Relaxed structures from a DFT study of these cases:
- Al on Ga's site with added H near the interface of amorphous Al2O3 on amorphous InGaZnO4
- Al on Ga's site near the interface of amorphous Al2O3 on amorphous InGaZnO4

They can include metastable forms and reference structures, such as a clean host or a free molecule. Learned potentials proposed many of the starting structures, and made any amorphous part.

A periodic cell (Al53Ga19In20O158Zn20), relaxed in r2SCAN:
270
Lattice="11 0 0 0 11 0 0 0 25.6374" pbc="T T T"
O 7.586 9.483 0.221
O 0.29 9.918 0.243
Ga 8.306 3.756 0.316
In 2.58 3.947 0.493
Zn 6.946 0.252 0.672
Zn 3.561 0.538 0.676
O 5.718 7.19 0.664
Ga 5.701 5.301 1.081
O 8.975 5.331 1.102
In 3.586 7.512 1.078
O 1.398 7.718 1.132
In 9.421 9.087 1.058
O 5.856 3.225 1.176
In 10.956 6.143 1.171
O 3.846 5.386 1.31
O 3.09 2.201 1.638
O 9.088 2.665 1.612
Zn 10.992 2.891 1.643
O 3.355 9.805 1.585
O 0.413 0.969 1.745
Zn 1.478 9.639 1.846
O 0.936 4.469 2.183
O 5.829 0.282 2.34
O 9.653 7.539 2.541
O 8.811 10.59 2.476
Ga 5.811 2.111 2.575
O 6.398 5.548 2.872
Zn 8.454 5.807 2.965
Ga 10.384 0.297 3.1
O 4.302 7.691 3.091
Ga 2.848 2.018 3.434
Zn 8.861 2.869 3.517
O 0.414 9.721 3.503
In 4.288 9.872 3.48
O 1.063 6.712 3.71
O 7.17 2.074 3.826
O 4.602 2.671 3.891
Zn 4.995 4.684 3.983
Ga 1.343 4.867 3.976
Ga 10.744 7.974 3.98
O 2.912 0.347 4.138
In 7.394 10.912 4.14
O 9.352 4.544 4.268
Zn 2.883 7.113 4.283
In 6.038 7.314 4.3
O 1.637 2.997 4.365
O 6.042 9.379 4.45
O 10.111 1.459 4.5
O 3.21 5.179 4.569
O 7.931 6.886 5.015
Zn 1.618 10.185 5.042
O 2.972 8.829 5.136
Ga 5.71 2.406 5.511
O 6.172 4.214 5.538
O 8.773 10.059 5.502
Zn 0.119 2.944 5.664
O 10.654 8.109 5.78
O 6.583 0.877 5.947
O 0.847 4.898 5.899
In 8.277 4.978 5.978
O 5.054 6.815 6.127
In 2.788 4.032 6.384
In 9.772 0.54 6.517
O 4.133 2.312 6.591
In 8.67 8.231 6.611
Zn 0.281 6.519 6.747
O 0.832 10.737 6.732
In 3.876 8.282 6.95
O 9.708 2.629 7.032
Zn 2.728 0.916 7.117
O 1.484 2.514 7.18
O 4.141 10.383 7.329
Zn 5.64 5.38 7.373
O 9.398 6.287 7.405
O 1.74 7.667 7.612
In 6.347 10.809 7.678
O 7.416 4.424 7.807
O 7.022 8.796 7.797
Ga 0.802 9.277 7.894
O 3.99 4.497 8.033
O 8.424 0.405 8.168
In 8.071 2.548 8.524
Ga 4.398 2.701 8.56
O 10.103 9.029 8.611
O 6.059 1.86 8.652
In 0.232 3.045 8.801
Zn 8.515 5.513 9.047
O 3.319 1.154 9.124
O 4.184 8.306 9.063
Ga 3.864 10.2 9.241
O 5.918 6.101 9.264
O 1.938 9.748 9.347
O 10.935 1.099 9.509
Zn 2.234 7.584 9.58
O 9.429 3.808 9.652
In 6.298 8.133 9.659
O 5.694 10.361 9.832
O 1.683 3.892 10.004
In 9.341 10.943 10.035
Zn 1.63 0.508 10.106
Ga 9.972 7.9 10.132
O 8.296 7.072 10.241
Ga 4.681 5.274 10.331
O 4.528 3.408 10.383
O 0.467 6.911 10.371
Zn 6.094 1.25 10.56
O 8.043 1.525 10.592
O 3.185 6.392 10.758
Ga 2.868 2.999 11.189
O 9.734 9.358 11.305
In 1.194 5.318 11.597
O 2.17 1.389 11.687
In 9.182 2.862 11.728
O 3.385 9.357 11.802
O 5.421 5.916 12.007
Zn 7.52 6.309 12.009
Ga 4.207 7.494 11.971
O 5.879 8.456 12.044
O 5.211 1.203 12.242
O 10.963 3.662 12.261
O 8.13 4.561 12.396
Zn 5 10.312 12.406
O 2.829 4.223 12.536
O 10.107 1.052 12.725
Ga 0.926 1.262 13.021
Ga 9.761 8.938 13.115
O 8.225 7.819 13.25
Ga 2.274 9.122 13.294
Zn 4.349 4.882 13.422
O 0.528 8.283 13.396
O 3.223 7.355 13.492
O 0.582 5.614 13.633
Ga 5.933 2.038 13.673
O 7.788 2.185 13.734
Al 6.645 8.457 13.742
O 1.536 10.754 13.892
O 5.879 3.842 14.005
Al 7.759 4.062 14.047
Al 0.073 3.991 14.054
O 6.293 10.149 14.069
O 0.984 2.496 14.334
Al 0.658 6.993 14.629
O 9.518 9.955 14.607
In 9.321 1.081 14.77
O 9.445 3.783 14.833
O 7.49 5.581 15.026
O 3.139 9.25 15.077
O 5.781 7.63 15.154
O 4.142 5.718 15.323
Al 3.65 7.523 15.304
O 5.329 1.45 15.36
O 10.22 7.249 15.598
Al 1.969 10.451 15.628
Al 6.205 10.93 15.646
O 1.983 6.789 15.733
O 3.089 3.415 15.815
Al 5.846 5.71 15.797
Al 8.656 6.507 16.041
Al 1.425 2.527 16.075
O 0.68 4.272 16.066
Al 2.464 5.062 16.071
Al 9.856 8.989 16.07
O 7.838 0.329 16.207
O 2.271 1.006 16.301
Al 4.614 2.77 16.396
O 8.212 8.261 16.366
O 0.502 9.671 16.365
O 10.55 1.877 16.479
Al 9.833 3.58 16.658
O 5.76 4.117 16.753
O 5.546 9.759 16.778
Al 6.532 8.235 16.908
O 8.086 2.816 17.233
O 8.942 5.154 17.181
O 6.66 6.41 17.34
O 3.976 7.675 17.274
Al 7.292 4.332 17.605
O 2.756 10.176 17.7
Al 7.909 1.158 17.765
O 2.534 5.222 17.845
Al 4.214 9.318 17.842
O 4.316 1.952 17.919
Al 2.655 1.067 18.138
O 1.557 2.593 18.052
Al 1.013 9.597 18.076
Al 2.751 6.887 18.323
O 10.332 3.525 18.49
O 10.203 9.108 18.543
O 6.497 0.54 18.64
Al 10.897 1.798 18.622
Al 1.167 4.317 18.633
O 1.393 7.96 18.56
O 6.748 8.512 18.699
O 0.885 0.218 18.824
O 9.332 0.821 18.75
O 0.13 5.761 18.882
Al 7.213 6.8 19.13
Al 9.468 5.06 19.201
O 7.475 4.757 19.315
O 8.952 6.848 19.318
Al 10.709 7.452 19.265
Al 5.135 1.528 19.463
O 4.564 9.356 19.631
Al 9.49 10.308 19.648
Al 6.394 9.979 19.783
O 3.354 0.909 19.882
O 3.472 6.75 19.938
O 1.885 4.255 20.34
O 5.963 6.402 20.34
O 0.455 1.929 20.439
O 6.006 2.815 20.45
O 8.004 10.177 20.506
Al 0.982 0.214 20.713
Al 4.855 7.775 20.738
Al 6.169 4.638 20.779
O 2.08 9.775 20.849
O 5.581 0.365 20.874
O 9.779 4.723 20.934
Al 3.771 10.492 20.939
O 0.117 7.492 20.996
Al 2.96 5.486 21.052
O 10.455 10.379 21.08
Al 1.305 3.01 21.472
O 6.209 8.787 21.46
O 4.39 4.585 21.63
Al 6.609 1.67 21.817
Al 0.065 5.796 21.804
Al 1.675 8.185 21.769
O 3.623 8.243 22.008
Al 7.601 9.623 22.134
O 1.833 6.288 22.151
O 8.278 2.349 22.251
O 7.202 4.865 22.297
Al 8.887 4.203 22.386
O 1.008 0.485 22.531
O 2.702 2.469 22.497
O 0.438 3.981 22.636
O 3.878 10.942 22.756
Al 4.154 3.383 22.913
Al 10.619 10.252 22.869
O 6.995 0.108 23.006
O 9.07 9.086 22.991
O 5.622 2.412 23.125
O 9.797 5.95 23.086
Al 2.479 0.866 23.305
O 0.777 8.868 23.275
O 5.037 6.438 23.612
Al 4.155 7.907 23.635
Al 6.593 5.761 23.71
Al 5.358 10.83 23.74
Al 9.289 7.471 23.764
Al 8.716 1.732 23.873
O 10.01 0.538 24.189
O 9.322 3.551 24.209
O 7.591 7.168 24.196
Al 0.108 3.942 24.333
O 5.369 9.125 24.252
O 4.068 3.482 24.683
O 2.838 8.047 24.766
O 2.157 0.541 24.966
Al 5.722 2.652 25.02
Al 1.055 8.399 25.013
O 6.704 4.609 25.099
O 5.204 0.816 25.224
O 7.512 1.956 25.181
O 1.002 5.156 25.217
O 10.276 7.669 25.231
Al 6.568 8.223 25.204
O 0.593 2.583 25.348
Al 0.453 0.749 25.507

A periodic cell (Al53Ga19In20O158Zn20), relaxed in r2SCAN:
270
Lattice="11 0 0 0 11 0 0 0 25.6374" pbc="T T T"
O 7.583 9.482 0.25
Ga 8.253 3.721 0.327
O 0.276 9.916 0.253
In 2.562 3.948 0.504
Zn 6.862 0.246 0.564
O 5.702 7.183 0.649
Zn 3.596 0.519 0.679
Ga 5.696 5.302 1.105
O 8.964 5.303 1.061
In 10.943 6.126 1.14
In 3.573 7.506 1.086
O 1.381 7.702 1.113
In 9.415 9.076 1.121
O 5.917 3.223 1.193
O 3.84 5.386 1.322
O 3.376 9.738 1.533
O 3.102 2.203 1.605
O 9.036 2.638 1.626
Zn 10.944 2.875 1.659
O 0.413 0.961 1.754
Zn 1.506 9.626 1.833
O 5.66 0.304 2.125
O 0.917 4.453 2.187
Ga 5.871 2.056 2.573
O 9.729 7.475 2.558
O 8.914 10.457 2.676
O 6.436 5.56 2.886
Zn 8.49 5.736 2.937
O 4.391 7.708 3.115
Ga 10.488 0.263 3.172
Ga 2.936 1.984 3.401
In 4.455 9.885 3.371
O 0.542 9.689 3.547
Zn 8.857 2.777 3.558
O 1.221 6.708 3.723
O 7.188 1.873 3.868
O 4.676 2.629 3.897
O 3.021 0.289 4.042
Zn 5.099 4.638 4.046
Ga 1.439 4.847 3.95
Ga 10.86 7.927 3.971
O 9.304 4.492 4.252
In 6.135 7.329 4.329
O 1.753 2.967 4.353
Zn 3.007 7.134 4.368
O 6.213 9.406 4.371
O 10.134 1.455 4.505
In 7.672 10.861 4.46
O 3.307 5.178 4.582
Zn 1.794 10.166 5.047
O 8.009 6.921 5.095
O 3.186 8.843 5.243
Ga 5.793 2.288 5.527
O 6.292 4.083 5.518
Zn 0.142 2.798 5.617
O 0.871 4.79 5.836
O 10.777 8.027 5.769
O 9 10.096 5.869
In 8.259 4.971 5.968
O 6.636 0.782 6.131
O 5.264 6.816 6.236
In 2.833 3.928 6.3
O 4.199 2.252 6.604
Zn 0.371 6.42 6.672
In 8.831 8.174 6.744
O 1.118 10.634 6.809
In 4.116 8.325 7.023
In 10.048 0.389 7.097
O 1.512 2.44 7.143
O 9.75 2.524 7.123
Zn 2.856 0.876 7.322
O 9.509 6.171 7.386
Zn 5.704 5.472 7.625
O 1.962 7.479 7.584
O 4.217 10.364 7.743
O 7.432 4.432 7.85
O 4.002 4.559 7.941
Ga 1.097 9.108 7.888
In 6.404 10.762 7.947
O 7.145 8.715 7.991
O 8.428 0.336 8.498
Ga 4.499 2.845 8.503
O 10.359 8.876 8.468
In 8.072 2.521 8.553
O 6.065 1.849 8.686
In 0.278 3.031 8.75
Zn 8.634 5.462 9.031
O 4.343 8.027 9.136
O 10.928 0.95 9.233
O 3.267 1.616 9.287
Zn 2.53 7.006 9.401
O 2.057 9.706 9.405
O 6.191 5.992 9.633
O 9.491 3.739 9.698
Ga 3.932 9.782 9.667
Zn 1.65 0.484 9.942
In 6.531 8.037 9.883
O 1.618 3.863 10.074
Ga 10.302 7.934 10.061
O 5.743 10.224 10.101
O 8.736 6.949 10.282
In 9.367 0.19 10.443
O 4.771 3.458 10.422
O 0.768 6.893 10.407
Zn 5.953 1.569 10.643
O 7.909 1.689 10.709
Ga 2.994 2.804 10.945
Ga 5.112 5.2 10.876
O 3.443 6.219 10.91
O 9.755 9.324 11.259
O 2.034 1.329 11.579
In 1.432 5.277 11.677
O 3.534 9.372 11.729
In 9.112 3.006 11.768
Zn 8.942 5.951 11.98
Ga 4.182 7.511 12.072
O 5.987 8.274 12.112
O 5.027 1.202 12.217
O 10.115 1.157 12.348
O 7.729 4.504 12.269
Zn 5.421 10.239 12.33
O 2.887 3.927 12.419
O 10.447 4.577 12.373
O 5.371 5.959 12.632
Ga 0.892 1.29 12.956
Ga 9.717 8.775 13.029
O 8.398 7.412 13.214
O 0.538 8.265 13.231
Ga 2.296 9.266 13.203
Al 6.58 7.13 13.512
O 3.05 7.486 13.498
Ga 5.949 1.705 13.73
Zn 4.14 4.516 13.662
O 7.886 2.257 13.79
O 1.196 5.489 13.903
O 1.397 10.784 13.869
O 5.751 3.553 14.032
Al 7.482 4.061 13.974
O 6.418 10.764 13.954
O 0.689 2.651 14.136
Al 10.931 4.267 14.154
Al 0.846 7.081 14.514
O 9.461 9.876 14.462
In 9.159 0.93 14.755
O 9.231 4.381 14.819
O 7.135 5.71 14.812
O 3.114 9.374 15.017
O 5.625 7.606 15.094
O 3.963 5.734 15.287
O 10.265 7.169 15.321
Al 3.61 7.626 15.298
O 5.239 1.45 15.534
Al 1.876 10.46 15.635
O 2.911 3.446 15.708
Al 8.732 6.275 15.659
Al 6.16 10.954 15.674
Al 2.277 5.145 15.941
Al 5.61 5.8 15.919
O 1.935 6.987 15.859
Al 9.804 8.855 15.905
Al 1.202 2.572 15.958
O 0.474 4.3 16.058
O 2.037 1.062 16.242
O 10.319 1.983 16.212
O 8.228 8.039 16.223
O 7.819 0.236 16.281
O 0.378 9.646 16.324
Al 4.456 2.809 16.378
Al 9.629 3.626 16.655
O 5.513 9.703 16.695
O 5.601 4.171 16.752
Al 6.572 8.224 16.837
O 8.741 5.208 17.115
O 7.923 2.85 17.174
O 3.916 7.712 17.235
O 6.459 6.438 17.388
Al 7.143 4.382 17.61
O 2.661 10.215 17.596
O 2.405 5.239 17.744
Al 7.819 1.196 17.764
Al 4.149 9.356 17.769
O 4.114 2.047 17.932
O 1.359 2.622 18.006
Al 2.495 1.112 18.1
Al 0.886 9.609 18.056
Al 2.645 6.914 18.217
O 10.15 3.535 18.465
O 1.3 7.984 18.542
O 6.365 0.59 18.579
Al 1.072 4.363 18.58
O 6.779 8.586 18.628
O 10.13 9.132 18.592
O 9.258 0.886 18.749
O 0.798 0.251 18.807
Al 10.8 1.868 18.764
O 0.005 5.772 18.826
Al 7.142 6.863 19.106
Al 9.353 5.082 19.233
O 7.405 4.76 19.315
Al 10.62 7.468 19.272
Al 5.006 1.572 19.436
O 8.867 6.86 19.371
O 4.502 9.38 19.556
Al 9.425 10.356 19.649
Al 6.326 10.015 19.736
O 3.393 6.766 19.847
O 3.216 0.912 19.86
O 1.818 4.274 20.282
O 5.894 6.434 20.306
O 5.922 2.839 20.412
O 0.403 1.952 20.48
O 7.925 10.269 20.481
Al 0.956 0.217 20.715
Al 4.774 7.794 20.674
O 5.478 0.396 20.823
Al 6.099 4.667 20.765
O 2.023 9.757 20.817
O 9.74 4.712 20.94
Al 3.706 10.503 20.902
Al 2.902 5.514 20.984
O 0.061 7.484 20.991
O 10.397 10.427 21.077
O 6.148 8.822 21.376
Al 1.291 3.048 21.469
O 4.321 4.614 21.587
Al 6.542 1.691 21.783
Al 0.019 5.799 21.817
Al 1.622 8.182 21.754
O 3.582 8.232 21.976
O 1.796 6.296 22.117
Al 7.541 9.639 22.09
O 8.224 2.357 22.221
O 7.148 4.89 22.274
Al 8.822 4.213 22.383
O 0.993 0.475 22.524
O 2.677 2.486 22.487
O 0.435 4.014 22.636
O 3.82 10.93 22.718
O 6.917 0.118 22.948
Al 4.113 3.434 22.906
Al 10.574 10.263 22.864
O 9.007 9.095 22.954
O 5.59 2.478 23.085
O 9.748 5.964 23.084
Al 2.454 0.879 23.307
O 0.724 8.865 23.262
O 4.992 6.423 23.592
Al 4.119 7.895 23.612
Al 6.554 5.769 23.709
Al 5.301 10.814 23.687
Al 8.699 1.745 23.84
Al 9.248 7.491 23.758
O 9.978 0.536 24.168
O 9.291 3.547 24.175
O 7.552 7.177 24.188
O 5.352 9.117 24.225
Al 0.076 3.93 24.329
O 4.043 3.511 24.679
O 2.807 8.041 24.743
O 2.149 0.553 24.971
Al 5.7 2.682 24.988
Al 1.027 8.401 25.006
O 5.16 0.845 25.124
O 7.485 1.951 25.14
O 6.668 4.599 25.079
O 0.988 5.139 25.205
O 10.236 7.685 25.23
Al 6.551 8.236 25.208
O 0.537 2.572 25.352
Al 0.444 0.743 25.521

A periodic cell (Al53Ga19In20O158Zn20, charge +1, net moment 1 μB), relaxed in r2SCAN:
270
Lattice="11 0 0 0 11 0 0 0 25.6374" pbc="T T T"
Ga 8.2 3.708 0.16
O 7.583 9.464 0.236
O 0.276 9.891 0.232
In 2.584 3.959 0.488
Zn 6.779 0.164 0.588
Zn 3.57 0.52 0.688
O 5.722 7.181 0.656
O 8.991 5.178 1.141
Ga 5.696 5.304 1.112
In 3.596 7.521 1.076
O 1.401 7.698 1.105
In 9.419 9.067 1.101
O 5.885 3.213 1.167
In 0.005 6.122 1.185
O 3.843 5.396 1.31
O 3.369 9.735 1.536
O 3.039 2.205 1.612
O 9.107 2.97 1.646
O 0.293 0.943 1.703
Zn 0.072 2.853 1.652
Zn 1.5 9.611 1.82
O 5.594 0.311 2.126
O 0.942 4.456 2.207
O 9.732 7.439 2.537
Ga 5.882 2.058 2.563
O 8.901 10.433 2.66
O 6.443 5.552 2.88
Zn 8.475 5.798 3.054
O 4.389 7.704 3.112
Ga 10.471 0.231 3.182
Ga 2.948 1.995 3.421
In 4.427 9.882 3.391
O 0.538 9.676 3.534
Zn 8.883 2.809 3.63
O 1.219 6.703 3.7
O 7.265 1.834 3.758
O 4.698 2.617 3.899
O 2.99 0.292 4.035
Ga 1.449 4.847 3.978
Ga 10.857 7.915 3.965
Zn 5.112 4.639 4.062
O 9.338 4.517 4.289
In 6.114 7.334 4.341
O 1.762 2.975 4.372
Zn 3.002 7.134 4.362
O 6.202 9.407 4.365
O 10.163 1.482 4.464
In 7.663 10.854 4.455
O 3.32 5.182 4.592
O 8.012 6.905 5.044
Zn 1.781 10.167 5.057
O 3.183 8.846 5.231
O 6.341 4.049 5.478
Ga 5.757 2.295 5.562
Zn 0.16 2.787 5.644
O 10.76 8.019 5.755
O 0.882 4.81 5.856
O 9.012 10.113 5.856
In 8.261 4.971 6
O 6.62 0.788 6.098
O 5.269 6.82 6.249
In 2.829 3.959 6.337
O 4.183 2.275 6.618
Zn 0.363 6.434 6.696
In 8.829 8.188 6.74
O 1.115 10.638 6.813
In 4.11 8.336 7.024
In 10.047 0.382 7.134
O 9.744 2.523 7.118
O 1.511 2.454 7.161
Zn 2.85 0.888 7.349
O 9.492 6.189 7.389
O 1.96 7.492 7.584
Zn 5.701 5.529 7.694
O 4.213 10.374 7.738
O 7.414 4.445 7.864
Ga 1.105 9.122 7.911
In 6.396 10.771 7.939
O 4.011 4.581 7.959
O 7.139 8.718 7.973
O 8.415 0.339 8.503
Ga 4.501 2.865 8.527
O 10.359 8.885 8.463
In 8.07 2.532 8.565
O 6.063 1.855 8.674
In 0.276 3.04 8.769
Zn 8.623 5.476 9.048
O 4.343 8.031 9.128
O 10.924 0.954 9.233
O 3.268 1.63 9.292
Zn 2.537 7.001 9.401
O 2.061 9.725 9.413
O 9.49 3.755 9.697
O 6.197 6.012 9.655
Ga 3.935 9.782 9.68
In 6.545 8.061 9.893
Zn 1.647 0.497 9.959
O 1.623 3.879 10.079
Ga 10.304 7.948 10.068
O 5.751 10.228 10.088
O 8.733 6.97 10.285
O 4.78 3.467 10.431
O 0.771 6.902 10.399
In 9.361 0.202 10.457
Zn 5.956 1.563 10.64
O 7.909 1.71 10.703
Ga 5.122 5.206 10.9
O 3.451 6.226 10.913
Ga 2.996 2.818 10.957
O 9.76 9.336 11.264
O 2.038 1.344 11.588
In 1.435 5.294 11.688
O 3.538 9.379 11.725
In 9.112 3.02 11.778
Zn 8.945 5.967 11.989
Ga 4.187 7.518 12.077
O 5.989 8.287 12.115
O 5.031 1.202 12.215
O 10.12 1.172 12.33
O 7.731 4.518 12.27
Zn 5.417 10.243 12.349
O 2.891 3.944 12.424
O 10.45 4.596 12.379
O 5.375 5.971 12.643
Ga 0.889 1.298 12.959
Ga 9.719 8.786 13.037
O 8.398 7.426 13.217
O 0.536 8.263 13.233
Ga 2.294 9.268 13.201
Al 6.584 7.143 13.521
O 3.05 7.493 13.497
Ga 5.952 1.712 13.729
Zn 4.139 4.519 13.677
O 7.893 2.265 13.785
O 1.202 5.492 13.926
O 1.391 10.786 13.861
O 5.755 3.559 14.026
Al 7.484 4.072 13.976
O 6.425 10.774 13.958
O 0.679 2.657 14.138
Al 10.928 4.276 14.161
Al 0.841 7.09 14.528
O 9.461 9.885 14.471
In 9.149 0.935 14.77
O 9.229 4.386 14.825
O 7.136 5.719 14.817
O 3.116 9.384 15.013
O 5.626 7.617 15.099
O 3.962 5.744 15.288
O 10.262 7.175 15.332
Al 3.61 7.636 15.299
O 5.237 1.459 15.531
Al 1.873 10.466 15.626
O 2.908 3.452 15.702
Al 8.73 6.283 15.671
Al 6.155 10.962 15.677
Al 2.273 5.152 15.934
Al 5.608 5.808 15.922
O 1.936 6.999 15.868
Al 9.8 8.862 15.917
Al 1.2 2.574 15.959
O 0.469 4.3 16.069
O 2.036 1.065 16.238
O 10.317 1.982 16.219
O 8.224 8.045 16.23
O 7.812 0.238 16.291
O 0.382 9.648 16.319
Al 4.451 2.814 16.376
Al 9.628 3.627 16.658
O 5.597 4.176 16.749
O 5.511 9.713 16.701
Al 6.567 8.231 16.838
O 8.741 5.209 17.125
O 7.919 2.852 17.177
O 3.921 7.718 17.236
O 6.458 6.443 17.391
Al 7.137 4.383 17.608
O 2.662 10.22 17.601
O 2.407 5.239 17.738
Al 7.814 1.2 17.769
Al 4.148 9.362 17.771
O 4.11 2.049 17.928
O 1.358 2.618 18.008
Al 0.889 9.609 18.049
Al 2.494 1.111 18.094
Al 2.643 6.916 18.206
O 10.15 3.533 18.466
O 1.302 7.987 18.547
O 6.361 0.595 18.591
Al 1.069 4.363 18.566
O 6.776 8.591 18.634
O 10.125 9.127 18.573
O 0.794 0.246 18.81
O 9.254 0.886 18.752
Al 10.797 1.865 18.762
O 0.005 5.773 18.818
Al 7.143 6.868 19.103
Al 9.352 5.083 19.219
O 7.396 4.761 19.314
Al 10.619 7.467 19.263
Al 4.994 1.572 19.43
O 8.866 6.86 19.372
O 4.505 9.386 19.562
Al 9.423 10.349 19.635
Al 6.328 10.021 19.736
O 3.395 6.767 19.841
O 3.226 0.908 19.859
O 1.817 4.272 20.275
O 5.899 6.445 20.313
O 5.903 2.847 20.404
O 0.399 1.941 20.485
O 7.928 10.265 20.481
Al 0.946 0.208 20.713
Al 6.096 4.674 20.747
Al 4.773 7.799 20.667
O 5.489 0.403 20.843
O 2.021 9.754 20.82
O 9.739 4.707 20.928
Al 3.701 10.497 20.9
Al 2.902 5.512 20.972
O 0.059 7.476 20.985
O 10.393 10.407 21.068
O 6.142 8.835 21.397
Al 1.292 3.045 21.456
O 4.322 4.617 21.59
Al 6.53 1.706 21.749
Al 1.622 8.167 21.739
Al 0.02 5.788 21.803
O 3.579 8.23 21.969
O 1.797 6.287 22.111
Al 7.554 9.634 22.086
O 8.211 2.347 22.189
O 7.145 4.876 22.262
Al 8.818 4.187 22.354
O 0.984 0.449 22.533
O 2.674 2.469 22.476
O 0.435 4.002 22.629
O 3.822 10.923 22.719
Al 10.573 10.23 22.848
Al 4.11 3.418 22.884
O 6.976 0.135 22.981
O 9.011 9.072 22.952
O 5.589 2.455 23.087
O 9.762 5.944 23.086
Al 2.448 0.865 23.303
O 0.713 8.831 23.26
O 5 6.438 23.603
Al 4.122 7.907 23.599
Al 6.554 5.773 23.677
Al 9.266 7.473 23.75
Al 5.316 10.815 23.664
Al 8.619 1.637 23.784
O 9.947 0.496 24.149
O 9.265 3.531 24.145
O 7.571 7.155 24.189
O 5.364 9.121 24.216
Al 0.059 3.916 24.313
O 4.036 3.496 24.662
O 2.817 8.044 24.739
O 2.137 0.55 24.971
Al 5.661 2.643 24.987
Al 1.036 8.38 24.995
O 5.154 0.824 25.122
O 6.666 4.622 25.067
O 7.493 1.943 25.165
O 0.971 5.11 25.221
Al 6.555 8.217 25.186
O 0.496 2.546 25.325
O 10.229 7.638 25.251
Al 0.411 0.719 25.474
